Relaxed structures: P4/nmm TaMoN(001) on I-4 ZnGa2Te4(100)

8 cells of TaMoN(001) on 1 of ZnGa2Te4(100), with [100] along [010]; the film is strained by −2.7% and −3.8% in the plane and +2.4% along its normal. The learned potential PET-MAD placed the film on the substrate, for up to three pairs of terminations. DFT then relaxed up to 6 Å on each side of the interface, with the rest of the substrate held and the rest of the film rigid, and the same atoms of each slab alone.

The interface (16 Ga, 32 Mo, 32 N, 32 Ta, 32 Te and 8 Zn atoms), relaxed in r2SCAN+rVV10:
152
Lattice="5.9775 0 0 0 11.8225 0 0 0 53.76" pbc="T T F"
Te 4.536 7.309 6.574
Te 1.435 10.416 6.662
Ga 5.94 8.798 8.081
Zn 3.367 6.391 8.597
Ga 2.614 11.374 8.664
Te 1.415 1.615 9.667
Te 4.578 4.334 9.688
Te 1.5 7.566 9.928
Te 4.485 10.184 9.925
Zn 0.006 0.038 11.31
Ga 3.004 2.971 11.307
Ga 0.007 5.898 11.299
Te 4.397 7.489 12.698
Te 1.596 10.245 12.714
Te 4.569 1.577 12.901
Te 1.393 4.334 12.885
Ga 2.989 0 14.294
Zn 2.989 5.911 14.294
Ga 0 8.867 14.294
Te 1.409 1.577 15.687
Te 4.585 4.334 15.703
Te 1.58 7.489 15.89
Te 4.381 10.245 15.874
Zn 0 0 17.283
Ga 2.989 2.956 17.283
Ga 0 5.911 17.283
Te 4.397 7.489 18.675
Te 1.596 10.245 18.691
Te 4.569 1.577 18.879
Te 1.393 4.334 18.863
Ga 2.989 0 20.271
Zn 2.989 5.911 20.271
Ga 0 8.867 20.271
Te 1.409 1.577 21.664
Te 4.585 4.334 21.68
Te 1.58 7.489 21.867
Te 4.381 10.245 21.852
Zn 0 0 23.26
Ga 2.989 2.956 23.26
Ga 0 5.911 23.26
Te 4.397 7.489 24.653
Te 1.596 10.245 24.669
Te 1.393 4.334 24.84
Te 4.569 1.577 24.856
Ga 3 11.786 26.209
Ga 0.048 8.802 26.251
Zn 2.898 5.982 26.363
Te 1.53 1.726 27.473
Te 4.661 4.656 27.811
Te 4.39 10.183 27.805
Te 1.43 7.516 28.021
Zn 5.774 0.347 28.675
Ga 3.082 3.119 29.147
Ga 5.418 6.422 29.874
Te 4.154 1.135 30.512
Te 1.385 4.457 30.556
N 0.244 8.595 33.08
N 3.217 8.597 33.074
N 0.243 11.529 33.118
N 0.229 2.667 33.183
N 3.213 2.679 33.181
N 0.224 5.637 33.18
N 3.237 5.633 33.155
N 3.207 11.522 33.189
Ta 4.726 7.104 33.325
Ta 4.707 1.206 33.368
Ta 1.721 4.156 33.355
Ta 1.736 7.097 33.443
Ta 1.726 1.2 33.483
Ta 4.717 4.149 33.475
Ta 1.725 10.057 33.454
Ta 4.716 10.063 33.468
Mo 0.227 8.577 35.321
Mo 3.227 8.576 35.321
Mo 0.227 11.539 35.35
Mo 0.23 2.674 35.371
Mo 3.221 2.676 35.37
Mo 0.233 5.637 35.356
Mo 3.227 5.639 35.352
Mo 3.223 11.537 35.371
Mo 1.725 1.193 36.904
Mo 4.716 1.193 36.909
Mo 1.728 4.156 36.905
Mo 4.715 4.156 36.903
Mo 1.727 7.114 36.897
Mo 4.715 7.113 36.905
Mo 1.725 10.057 36.899
Mo 4.716 10.056 36.899
Ta 0.232 2.674 38.777
Ta 3.221 2.674 38.777
Ta 0.232 5.63 38.777
Ta 3.221 5.63 38.777
Ta 0.232 8.585 38.777
Ta 3.221 8.585 38.777
Ta 0.232 11.541 38.777
Ta 3.221 11.541 38.777
N 1.726 1.196 39.137
N 4.715 1.196 39.137
N 1.726 4.152 39.137
N 4.715 4.152 39.137
N 1.726 7.108 39.137
N 4.715 7.108 39.137
N 1.726 10.063 39.137
N 4.715 10.063 39.137
N 0.232 2.675 41.075
N 3.221 2.675 41.075
N 0.232 5.63 41.075
N 3.221 5.63 41.075
N 0.232 8.586 41.075
N 3.221 8.586 41.075
N 0.232 11.541 41.075
N 3.221 11.541 41.075
Ta 1.726 1.197 41.432
Ta 4.715 1.197 41.432
Ta 1.726 4.152 41.432
Ta 4.715 4.152 41.432
Ta 1.726 7.108 41.432
Ta 4.715 7.108 41.432
Ta 1.726 10.063 41.432
Ta 4.715 10.063 41.432
Mo 0.228 2.674 43.28
Mo 3.217 2.674 43.28
Mo 0.228 5.629 43.28
Mo 3.217 5.629 43.28
Mo 0.228 8.585 43.28
Mo 3.217 8.585 43.28
Mo 0.228 11.54 43.28
Mo 3.217 11.54 43.28
Mo 1.722 1.196 44.839
Mo 4.711 1.196 44.839
Mo 1.722 4.151 44.839
Mo 4.711 4.151 44.839
Mo 1.722 7.107 44.839
Mo 4.711 7.107 44.839
Mo 1.722 10.063 44.839
Mo 4.711 10.063 44.839
Ta 0.231 2.671 46.73
Ta 3.219 2.671 46.73
Ta 0.231 5.627 46.73
Ta 3.219 5.627 46.73
Ta 0.231 8.583 46.73
Ta 3.219 8.583 46.73
Ta 0.231 11.538 46.73
Ta 3.219 11.538 46.73
N 1.725 1.193 47.096
N 4.713 1.193 47.096
N 1.725 4.149 47.096
N 4.713 4.149 47.096
N 1.725 7.104 47.096
N 4.713 7.104 47.096
N 1.725 10.06 47.096
N 4.713 10.06 47.096

The strained slab of P4/nmm TaMoN(001) alone (32 Mo, 32 N and 32 Ta atoms), relaxed in r2SCAN+rVV10:
96
Lattice="5.9775 0 0 0 11.8225 0 0 0 28" pbc="T T F"
N 0.176 2.723 6.961
N 3.165 2.723 6.961
N 0.176 5.678 6.961
N 3.165 5.678 6.961
N 0.176 8.634 6.961
N 3.165 8.634 6.961
N 0.176 11.589 6.961
N 3.165 11.589 6.961
Ta 1.671 1.245 7.364
Ta 4.66 1.245 7.364
Ta 1.671 4.2 7.364
Ta 4.66 4.2 7.364
Ta 1.671 7.156 7.364
Ta 4.66 7.156 7.364
Ta 1.671 10.112 7.364
Ta 4.66 10.112 7.364
Mo 0.176 2.723 9.212
Mo 3.165 2.723 9.212
Mo 0.176 5.678 9.212
Mo 3.165 5.678 9.212
Mo 0.176 8.634 9.212
Mo 3.165 8.634 9.212
Mo 0.176 11.589 9.212
Mo 3.165 11.589 9.212
Mo 1.671 1.245 10.806
Mo 4.659 1.245 10.806
Mo 1.671 4.2 10.806
Mo 4.659 4.2 10.806
Mo 1.671 7.156 10.806
Mo 4.659 7.156 10.806
Mo 1.671 10.112 10.806
Mo 4.659 10.112 10.806
Ta 0.176 2.723 12.671
Ta 3.165 2.723 12.671
Ta 0.176 5.678 12.671
Ta 3.165 5.678 12.671
Ta 0.176 8.634 12.671
Ta 3.165 8.634 12.671
Ta 0.176 11.589 12.671
Ta 3.165 11.589 12.671
N 1.671 1.245 13.031
N 4.659 1.245 13.031
N 1.671 4.201 13.031
N 4.659 4.201 13.031
N 1.671 7.156 13.031
N 4.659 7.156 13.031
N 1.671 10.112 13.031
N 4.659 10.112 13.031
N 0.176 2.723 14.97
N 3.165 2.723 14.97
N 0.176 5.679 14.97
N 3.165 5.679 14.97
N 0.176 8.634 14.97
N 3.165 8.634 14.97
N 0.176 11.59 14.97
N 3.165 11.59 14.97
Ta 1.67 1.245 15.327
Ta 4.659 1.245 15.327
Ta 1.67 4.201 15.327
Ta 4.659 4.201 15.327
Ta 1.67 7.157 15.327
Ta 4.659 7.157 15.327
Ta 1.67 10.112 15.327
Ta 4.659 10.112 15.327
Mo 0.172 2.722 17.175
Mo 3.161 2.722 17.175
Mo 0.172 5.678 17.175
Mo 3.161 5.678 17.175
Mo 0.172 8.633 17.175
Mo 3.161 8.633 17.175
Mo 0.172 11.589 17.175
Mo 3.161 11.589 17.175
Mo 1.666 1.244 18.733
Mo 4.655 1.244 18.733
Mo 1.666 4.2 18.733
Mo 4.655 4.2 18.733
Mo 1.666 7.155 18.733
Mo 4.655 7.155 18.733
Mo 1.666 10.111 18.733
Mo 4.655 10.111 18.733
Ta 0.175 2.72 20.624
Ta 3.163 2.72 20.624
Ta 0.175 5.676 20.624
Ta 3.163 5.676 20.624
Ta 0.175 8.631 20.624
Ta 3.163 8.631 20.624
Ta 0.175 11.587 20.624
Ta 3.163 11.587 20.624
N 1.669 1.242 20.99
N 4.657 1.242 20.99
N 1.669 4.197 20.99
N 4.657 4.197 20.99
N 1.669 7.153 20.99
N 4.657 7.153 20.99
N 1.669 10.108 20.99
N 4.657 10.108 20.99
